Relaxed structures from a DFT study of antisite disorder in Al6Re (Cmcm); long-range order parameter 0.75, where 1 is ordered and 0 random

They can include metastable forms, forms that only their symmetry keeps from distorting, and reference structures, such as a clean host or a free molecule. Many lattices were held, and may come from another functional. Learned potentials proposed many of the starting structures, and made any amorphous part.

A periodic cell (168 Al and 28 Re atoms), relaxed in PBEsol with the lattice free:
196
Lattice="7.6679 6.667 -8.9286 -11.4611 3.3359 -8.8928 -0.0057 13.2587 8.8693" pbc="T T T"
Al -2.425 11.275 -15.467
Al -3.839 9.081 -14.199
Al -6.294 9.736 -13.386
Al -1.419 9.7 -13.345
Al -2.528 13.199 -13.336
Al -3.833 17.464 -12.379
Re -7.705 7.479 -12.261
Al -3.9 10.784 -12.142
Al 0.065 7.411 -11.971
Al -9.018 5.335 -11.293
Al -2.403 15.282 -11.312
Al -3.8 6.259 -11.151
Al 1.434 12.114 -11.192
Al -5.201 15.291 -11.227
Re -7.591 9.848 -11.1
Al 0.018 9.932 -11.082
Al -6.252 12.047 -11.137
Re -3.845 13.088 -11.098
Re -3.756 19.678 -11.112
Al -5.368 8.535 -11.007
Al -2.598 8.675 -11.048
Al -1.459 12.123 -10.997
Al 2.522 8.603 -10.901
Al 0.158 14.24 -9.91
Al -3.79 17.557 -9.661
Al -7.942 7.674 -9.59
Al -3.905 11.503 -9.08
Al 5.204 6.834 -8.965
Al -2.228 6.855 -9.034
Al 0.223 8.18 -9.03
Al -1.569 10.144 -8.964
Al -2.445 13.776 -8.974
Al -1.271 16.439 -8.966
Al -2.378 20.083 -8.966
Al -5.423 6.709 -8.926
Al 2.502 6.663 -8.937
Al -6.364 10.016 -8.926
Al 2.561 13.085 -8.917
Al -5.231 13.697 -8.882
Al -6.318 16.38 -8.901
Al -10.106 6.29 -8.775
Al 1.592 10.501 -8.788
Al 0.048 5.606 -8.316
Al -3.965 8.978 -8.25
Al -0.134 12.446 -8.12
Al -3.833 22.31 -8.054
Al -7.474 12.35 -7.965
Al -0.074 19.077 -8.041
Al 3.711 9.28 -7.808
Al -3.824 15.854 -7.751
Al -7.581 5.843 -7.623
Al 2.427 4.737 -6.892
Re -7.977 10.03 -6.85
Re -0.119 10.15 -6.873
Re -5.216 10.907 -6.883
Al 1.407 14.635 -6.933
Al -5.349 17.938 -6.859
Al -2.373 4.557 -6.753
Al -3.841 6.714 -6.817
Re 3.922 13.546 -6.756
Al -2.291 17.93 -6.847
Al -1.273 21.276 -6.771
Re 3.829 6.965 -6.731
Al -6.272 8.159 -6.651
Al -2.552 11.269 -6.658
Al 5.3 11.366 -6.657
Re -3.704 13.589 -6.709
Re 0.073 16.889 -6.738
Re -7.64 3.541 -6.566
Al -9.112 7.801 -6.565
Al -1.395 7.984 -6.631
Al 1.447 8.037 -6.577
Al 6.195 8.007 -6.572
Al -1.316 14.679 -6.605
Al -3.815 20.032 -6.622
Re 2.669 11.353 -6.464
Al -6.288 14.563 -6.453
Al -5.274 4.549 -6.378
Al 0.262 12.35 -5.556
Al -0.051 5.812 -5.521
Al -3.911 9.077 -5.481
Al 3.87 15.724 -5.463
Re -7.682 12.39 -5.39
Al 0.102 19.101 -5.361
Al 3.759 8.951 -5.156
Al -5.212 12.691 -4.868
Al -7.632 5.367 -4.764
Al -3.901 15.27 -4.767
Al -1.354 9.971 -4.553
Al 1.302 10.01 -4.601
Al -6.311 10.156 -4.608
Al -1.367 3.531 -4.476
Al 1.471 3.569 -4.479
Al 2.552 6.402 -4.531
Al -2.445 6.597 -4.483
Al -5.222 6.732 -4.496
Al -9.064 10.266 -4.482
Al -2.359 13.044 -4.542
Al -10.05 13.076 -4.476
Al 2.488 13.426 -4.512
Al 5.246 13.449 -4.474
Al 1.362 16.421 -4.52
Al -6.31 16.686 -4.505
Al -1.315 16.692 -4.512
Al 2.5 20.085 -4.471
Al -5.405 20.226 -4.456
Al -6.274 2.826 -4.427
Al 6.314 10.022 -4.437
Al -3.841 17.924 -4.44
Al -2.244 20.16 -4.419
Al -7.74 7.855 -4.075
Al 3.822 11.159 -3.978
Al -3.96 4.234 -3.689
Al 0.131 7.517 -3.66
Al -7.465 14.224 -3.679
Al -3.719 10.82 -3.558
Al -0.052 14.084 -3.628
Al 3.821 17.466 -3.633
Al -2.47 1.903 -2.479
Al 2.444 8.664 -2.408
Re 0.027 9.701 -2.359
Al -6.376 11.933 -2.415
Al -4.049 13.329 -2.355
Al -6.416 18.675 -2.372
Re -3.838 6.392 -2.299
Al -2.328 8.5 -2.28
Al -5.173 8.65 -2.28
Re -7.617 9.705 -2.329
Al 1.432 11.901 -2.302
Re 3.842 13.032 -2.276
Al -10.016 15.2 -2.343
Al 2.474 15.215 -2.28
Al -2.415 15.406 -2.31
Re 0.015 16.262 -2.279
Al 1.485 18.435 -2.295
Re 3.877 19.62 -2.282
Al -0.063 3.243 -2.19
Al 1.453 5.43 -2.213
Al -1.341 5.556 -2.221
Al -1.316 11.866 -2.24
Al 5.219 15.236 -2.227
Al -5.08 15.928 -2.213
Re -7.631 16.369 -2.22
Al -1.287 18.445 -2.177
Al -9.032 11.913 -2.123
Al -3.583 4.148 -1.059
Al -0.002 0.811 -1.042
Re 0.058 7.434 -1.017
Al 3.734 10.793 -1.042
Al -0.032 14.047 -0.99
Al -7.289 14.16 -1.009
Al -3.667 10.844 -0.94
Al 3.817 17.493 -0.938
Re 2.383 6.93 -0.182
Al -3.771 17.827 -0.247
Al -2.355 6.791 -0.06
Al -1.282 9.785 -0.055
Al -6.233 10.124 -0.095
Al 2.496 13.325 -0.061
Al 6.299 16.615 -0.064
Al 1.384 9.762 -0.044
Al -2.388 13.152 -0.038
Al -1.329 16.429 -0.019
Al 1.351 16.425 -0.046
Al -9.013 16.631 0.007
Al -6.344 16.779 0.044
Al -1.42 3.043 0.076
Al -5.176 12.857 0.058
Al -3.895 15.343 0.383
Al 0.208 5.561 0.723
Al -3.873 8.99 0.758
Al 3.842 15.662 0.826
Al 0.135 12.404 1.016
Al -6.198 14.602 2.025
Al 5.115 17.997 2.02
Al 1.318 8.041 2.118
Re -0.056 3.49 2.233
Al -1.325 7.953 2.199
Re -0.047 10.215 2.193
Al -2.408 11.273 2.162
Re -3.766 13.5 2.159
Re 3.773 13.515 2.214
Al -1.322 14.588 2.212
Re 0.031 16.849 2.195
Al 2.476 11.143 2.309
Al 1.395 14.642 2.264
Al -5.17 11.298 2.386
Al 0.025 5.791 3.449
Al -3.708 15.686 3.364
Al 3.804 15.786 3.491
Al 0.058 12.165 3.788
Al -1.321 9.834 4.449
Al -2.459 13.182 4.397
Al 2.462 13.274 4.441
Al 0.013 14.393 5.053
Al -1.373 11.872 6.591

A periodic cell (168 Al and 28 Re atoms), relaxed in PBEsol with the lattice free:
196
Lattice="3.8143 9.9563 -8.8962 -3.815 -9.9913 -8.9343 -15.2281 6.6375 0.012" pbc="T T T"
Al -3.769 2.411 -16.842
Al -12.755 4.544 -15.779
Al -10.058 4.551 -15.79
Al -5.192 4.565 -15.678
Re -3.805 0.193 -15.623
Al -1.343 1.344 -15.636
Re -7.583 3.533 -15.606
Al -6.237 1.309 -15.454
Al -9.079 1.404 -15.451
Re -11.411 6.832 -15.491
Al -13.786 7.999 -15.28
Al -15.294 5.772 -14.385
Al -7.644 -0.944 -14.273
Al -11.416 2.377 -14.176
Al -7.474 5.718 -14.239
Al -3.812 2.235 -14.043
Al -1.335 -3.232 -13.384
Al -5.138 -0.257 -13.43
Al -10.091 -0.19 -13.387
Al -2.45 -0.159 -13.405
Al -12.744 -0.126 -13.355
Al -1.335 3.188 -13.423
Al -6.239 3.278 -13.381
Al -8.95 3.437 -13.358
Al -10.065 6.07 -13.372
Al -12.802 6.17 -13.376
Al -11.4 8.418 -13.422
Al -13.857 3.481 -13.333
Al -5.205 6.953 -13.263
Al -13.903 10.018 -13.318
Al -3.727 4.715 -13.187
Al -15.177 1.044 -12.684
Al -7.606 0.921 -12.586
Al -11.469 10.905 -12.56
Al 0.118 0.81 -12.355
Al -3.751 -2.588 -12.334
Al -11.429 4.07 -12.181
Al -7.847 7.434 -12.204
Al -1.451 5.292 -11.507
Al -16.644 -1.285 -11.25
Al -10.025 1.864 -11.329
Al -5.146 1.864 -11.269
Al -6.239 5.195 -11.34
Al -9.036 11.906 -11.257
Re -3.78 -6.939 -11.161
Al -2.397 -4.752 -11.166
Re -7.591 -3.634 -11.171
Re -3.803 -0.368 -11.155
Al -2.384 1.818 -11.206
Al -12.788 1.902 -11.196
Al 1.403 5.265 -11.211
Al -2.54 8.47 -11.186
Al -8.965 -1.405 -11.124
Al -6.231 -1.419 -11.124
Al -1.358 -1.404 -11.115
Al -13.797 -1.266 -11.065
Re -11.384 -0.312 -11.117
Re -15.223 2.993 -11.105
Re -7.605 2.977 -11.129
Re -0.07 3.068 -11.143
Re -3.897 6.294 -11.096
Re -11.398 6.433 -11.12
Re -7.586 9.735 -11.123
Re -11.378 13.039 -11.141
Al -5.187 -4.762 -11.021
Al -8.97 5.195 -11.005
Al -13.871 5.254 -11.046
Al -5.275 8.509 -10.873
Al -12.788 8.786 -10.915
Al -10.097 8.819 -10.87
Al -3.751 3.982 -10.198
Al -3.724 10.735 -10.199
Al -7.48 -5.849 -9.863
Al -7.493 0.811 -9.855
Al -15.33 0.735 -9.835
Al 0.068 7.628 -9.764
Re -11.439 10.82 -9.776
Al -3.775 -2.379 -9.607
Al -11.415 -2.234 -9.482
Al -0.01 1.16 -9.492
Al -11.457 4.452 -9.438
Al -7.614 8.007 -9.258
Re -5.249 -6.966 -8.993
Al -10.095 -6.863 -8.958
Al -10.012 0.109 -8.971
Al -12.842 0.181 -8.954
Al -9.043 3.052 -8.998
Al -6.207 3.278 -8.987
Al -2.367 6.444 -9.04
Al -9.989 6.78 -8.97
Al -8.899 -3.462 -8.925
Al -1.377 -3.446 -8.909
Al -6.282 -3.335 -8.927
Al -5.096 0.005 -8.926
Al -2.429 0.021 -8.931
Al -13.904 3.026 -8.868
Al -1.336 3.593 -8.932
Al 1.367 3.664 -8.94
Al -5.237 6.413 -8.939
Al 2.424 6.368 -8.878
Al -12.812 6.663 -8.923
Al -1.428 10.118 -8.876
Al 1.397 10.26 -8.91
Al -9.015 10.374 -8.91
Al -6.278 10.367 -8.933
Al -5.187 13.018 -8.881
Al -16.628 -3.09 -8.752
Al -13.831 -3.126 -8.751
Al -17.634 -0.292 -8.825
Al -10 12.991 -8.847
Al -3.876 -4.619 -8.45
Al -15.105 5.51 -8.333
Al -11.412 -4.46 -8.247
Al -7.689 5.592 -8.21
Al -11.414 15.488 -8.172
Al -3.87 9.156 -8.076
Al -7.675 -0.999 -8.038
Al -11.455 2.333 -8.036
Re -0.056 5.874 -8.016
Al -11.47 9.07 -7.972
Al -3.787 2.567 -7.94
Re -7.573 12.498 -7.899
Al -15.09 -0.765 -7.577
Re -12.693 4.448 -7.029
Al -1.286 7.973 -6.994
Al -6.211 -5.422 -6.894
Al -10.063 4.523 -6.905
Al 1.367 7.908 -6.887
Al -10.033 -2.138 -6.816
Al -5.119 -1.986 -6.789
Al -2.398 -1.925 -6.82
Al -1.39 1.423 -6.756
Al -6.222 8.034 -6.786
Al -13.889 8.075 -6.779
Re -3.781 -6.426 -6.696
Re -7.612 -3.203 -6.66
Re -3.757 0.319 -6.697
Al -6.212 1.144 -6.741
Al -16.706 1.426 -6.668
Al -7.624 3.368 -6.669
Re -15.31 3.587 -6.693
Al -5.169 4.608 -6.738
Al -3.797 6.845 -6.731
Al -9.067 8.032 -6.68
Re -11.405 13.516 -6.658
Al -11.535 0.063 -6.637
Al -9.08 1.207 -6.6
Re 0.029 3.574 -6.644
Al -2.321 4.667 -6.59
Al -11.499 6.693 -6.643
Re -7.64 10.15 -6.648
Al -12.818 11.359 -6.605
Al -9.965 11.372 -6.49
Al -13.937 1.464 -6.436
Al -12.851 -2.159 -6.274
Al -15.05 5.89 -5.68
Al -7.602 5.922 -5.55
Al -4.035 -4.193 -5.52
Al -7.652 -0.931 -5.366
Al -11.43 2.562 -5.371
Al -0.038 5.831 -5.419
Al -4 2.215 -5.069
Al -11.434 8.901 -5.13
Al -5.202 -0.376 -4.584
Al -1.372 -3.211 -4.469
Re -6.148 -2.945 -4.531
Al -2.385 -0.159 -4.528
Al -1.253 3.276 -4.462
Al -13.891 3.577 -4.499
Al -13.873 10.008 -4.452
Al -10.007 -0.249 -4.368
Al -12.845 -0.052 -4.361
Al -9.097 3.782 -4.389
Al -6.27 3.783 -4.397
Al -12.825 6.54 -4.356
Al -9.971 6.536 -4.373
Al -5.263 6.684 -4.386
Al -2.396 6.807 -4.419
Al -7.53 1.32 -4.112
Al -3.665 4.399 -3.81
Al -3.775 -2.485 -3.566
Al -0.028 0.768 -3.477
Al -11.514 4.3 -3.423
Al -7.685 7.386 -3.266
Al -10.065 1.993 -2.436
Al -5.26 2.153 -2.402
Al -3.882 -0.104 -2.268
Al -2.435 2.079 -2.32
Re -7.687 3.096 -2.302
Al -1.376 -1.413 -2.105
Al -11.409 6.558 -2.073
Al -13.854 5.249 -2.029
Al -6.208 5.261 -2.047
Al -8.955 5.308 -1.937
Al 0.02 0.905 -0.836
Al -11.423 4.353 -0.682

A periodic cell (168 Al and 28 Re atoms), relaxed in PBEsol with the lattice free:
196
Lattice="-11.428 -3.3918 -8.9062 -11.4567 -3.3411 8.9235 -7.5699 13.2653 0.0485" pbc="T T T"
Al -18.825 8.74 -8.231
Al -15.079 5.742 -7.449
Al -10.073 -2.09 -6.976
Re -11.263 0.214 -6.775
Al -16.614 1.035 -6.805
Al -16.543 7.999 -6.843
Al -13.726 1.063 -6.638
Al -15.306 3.246 -6.619
Re -18.993 6.778 -6.614
Al -12.784 -1.885 -6.365
Al -17.676 4.593 -6.418
Re -12.989 4.343 -6.349
Al -18.884 9.018 -5.438
Al -19.099 2.356 -5.303
Al -15.086 -1.046 -5.204
Al -11.43 2.203 -5.223
Al -13.85 -3.787 -4.556
Al -15.044 5.095 -4.644
Al -16.646 -3.474 -4.524
Al -10.091 -0.133 -4.509
Al -17.598 0.058 -4.494
Al -8.925 3.264 -4.47
Al -12.754 6.554 -4.506
Al -13.808 2.69 -4.413
Al -16.751 2.903 -4.357
Al -21.514 3.114 -4.4
Al -17.586 6.629 -4.446
Al -16.504 10.013 -4.444
Al -13.838 10.04 -4.403
Re -12.875 0.089 -4.312
Al -20.353 6.605 -4.339
Al -19.082 -2.177 -3.905
Al -11.45 4.286 -3.796
Al -15.124 7.598 -3.764
Al -11.625 -2.389 -3.735
Al -7.618 0.838 -3.555
Al -19.196 4.244 -3.438
Al -15.217 0.743 -3.298
Al -22.682 7.299 -3.319
Al -21.561 -1.478 -2.475
Al -9.016 5.164 -2.41
Al -17.718 -4.512 -2.274
Al -8.957 -1.42 -2.342
Al -19.105 -0.059 -2.274
Al -5.163 1.88 -2.282
Re -15.252 3.091 -2.283
Al -12.736 8.518 -2.261
Al -17.509 8.566 -2.258
Al -10.038 8.573 -2.275
Al -15.16 -3.518 -2.243
Al -6.255 -1.36 -2.218
Al -16.666 -1.345 -2.187
Al -13.845 -1.268 -2.194
Re -11.372 -0.299 -2.226
Re -3.821 -0.317 -2.196
Al -10.059 2.016 -2.207
Re -7.525 2.999 -2.245
Al -16.572 5.29 -2.231
Re -11.371 6.33 -2.245
Al -26.612 6.433 -2.17
Re -18.872 6.414 -2.181
Al -20.244 8.535 -2.234
Re -15.132 9.646 -2.166
Al -20.414 2.167 -2.06
Re -22.889 2.965 -2.121
Al -24.206 5.152 -2.132
Al -13.742 5.199 -2.131
Al -12.764 1.987 -2.048
Al -20.563 -4.706 -1.95
Al -17.652 2.14 -1.882
Re -21.548 5.18 -1.881
Al -11.498 -2.561 -1.071
Al -19.054 -2.394 -1.038
Al -22.661 0.668 -1.028
Re -11.372 4.069 -0.987
Al -15.114 7.423 -0.954
Al -7.694 7.391 -1.038
Al -7.677 0.909 -0.789
Al -22.83 7.52 -0.762
Al -11.236 10.804 -0.802
Al -19.2 4.366 -0.726
Al -15.202 1.177 -0.573
Al -26.702 4.131 -0.634
Al -3.728 4.471 -0.493
Al -8.996 3.486 -0.223
Al -21.567 -2.973 -0.103
Al -6.233 3.22 -0.06
Re -27.976 6.457 -0.063
Al -24.159 -3.572 0.046
Al -16.703 -3.355 0.038
Al -10.027 -0.357 0.017
Al -12.741 -0.176 0.013
Al -5.123 -0.077 0.024
Al -2.358 0.038 0.02
Al -25.265 0.281 0.039
Al -16.518 3.561 0.032
Al -10.041 6.622 0.011
Al -20.348 6.79 -0.021
Al -5.209 6.896 0.016
Al -13.772 9.94 -0.024
Al -16.538 9.973 -0.005
Al -13.825 -3.452 0.076
Al -20.461 -0.208 0.098
Al -17.689 -0.012 0.05
Al -21.503 3.228 0.101
Al -13.734 3.509 0.061
Al -12.642 6.335 0.099
Al -25.275 6.517 0.104
Al -17.644 6.581 0.058
Al -6.197 9.618 0.108
Al -8.874 9.773 0.064
Al -24.237 2.908 0.216
Al -11.341 2.101 0.537
Al -19.229 -4.423 0.615
Al -22.813 5.424 0.573
Al -15.217 -0.99 0.776
Al -19.011 2.333 0.778
Al -3.797 2.31 0.844
Al -7.531 -1.031 0.908
Al -15.211 5.79 1.044
Al -7.505 5.758 0.954
Al -11.498 9.018 1.036
Al -18.87 9.088 0.956
Al -23.111 -0.816 1.094
Al -10.556 4.541 1.644
Al -8.998 1.047 2.103
Al -13.838 1.341 2.131
Al -9.911 11.29 2.086
Re -15.305 -3.063 2.19
Re -19.077 0.248 2.209
Re -11.441 0.215 2.218
Al -6.172 1.328 2.181
Al -7.876 3.41 2.193
Al -20.404 4.677 2.248
Al -16.634 7.838 2.242
Al -20.417 -1.976 2.322
Al -10.111 -2.001 2.271
Al -17.702 -1.949 2.328
Al -12.88 -1.949 2.302
Re -3.765 0.23 2.276
Al -21.633 1.304 2.313
Al -16.594 1.327 2.269
Re -15.237 3.549 2.258
Re -22.814 3.59 2.262
Re -26.579 6.881 2.281
Re -19.053 6.895 2.272
Re -11.357 6.868 2.288
Al -21.503 7.949 2.256
Al -24.207 7.968 2.267
Al -15.122 9.947 2.299
Al -12.631 11.273 2.257
Al -25.204 4.693 2.362
Al -17.657 4.682 2.388
Al -13.799 7.698 2.427
Al -9.04 8.029 2.367
Al -12.95 4.787 2.724
Al -11.373 2.473 3.346
Al -19.084 -4.188 3.424
Al -15.248 -0.866 3.55
Al -19.133 2.388 3.532
Al -22.8 5.796 3.474
Al -19.107 9.086 3.55
Al -7.711 -1.076 3.695
Al -11.462 8.873 3.816
Al -15.174 5.515 3.92
Al -16.616 -3.384 4.469
Al -13.975 -3.378 4.463
Al -10.125 -0.098 4.469
Al -17.707 0.04 4.454
Al -12.826 0.129 4.459
Al -13.958 2.901 4.503
Al -16.599 3.134 4.496
Al -21.515 3.372 4.472
Al -9.182 3.669 4.467
Al -20.379 6.685 4.511
Al -16.641 9.803 4.476
Al -17.658 6.752 4.555
Al -13.705 10.117 4.579
Re -12.836 6.641 4.664
Al -19.005 4.27 5.206
Al -11.702 4.229 5.26
Al -11.512 -2.497 5.444
Al -22.834 7.444 5.43
Al -15.089 7.606 5.369
Al -15.261 0.757 5.623
Al -13.889 -1.437 6.68
Re -11.507 -0.265 6.663
Al -16.646 5.31 6.65
Al -13.961 5.339 6.661
Re -19.065 6.302 6.738
Al -17.695 1.922 6.758
Re -15.28 3.056 6.814
Al -20.4 8.57 6.766
Al -12.854 1.959 6.922
Al -17.703 8.506 6.932
Al -11.281 -2.395 8.106
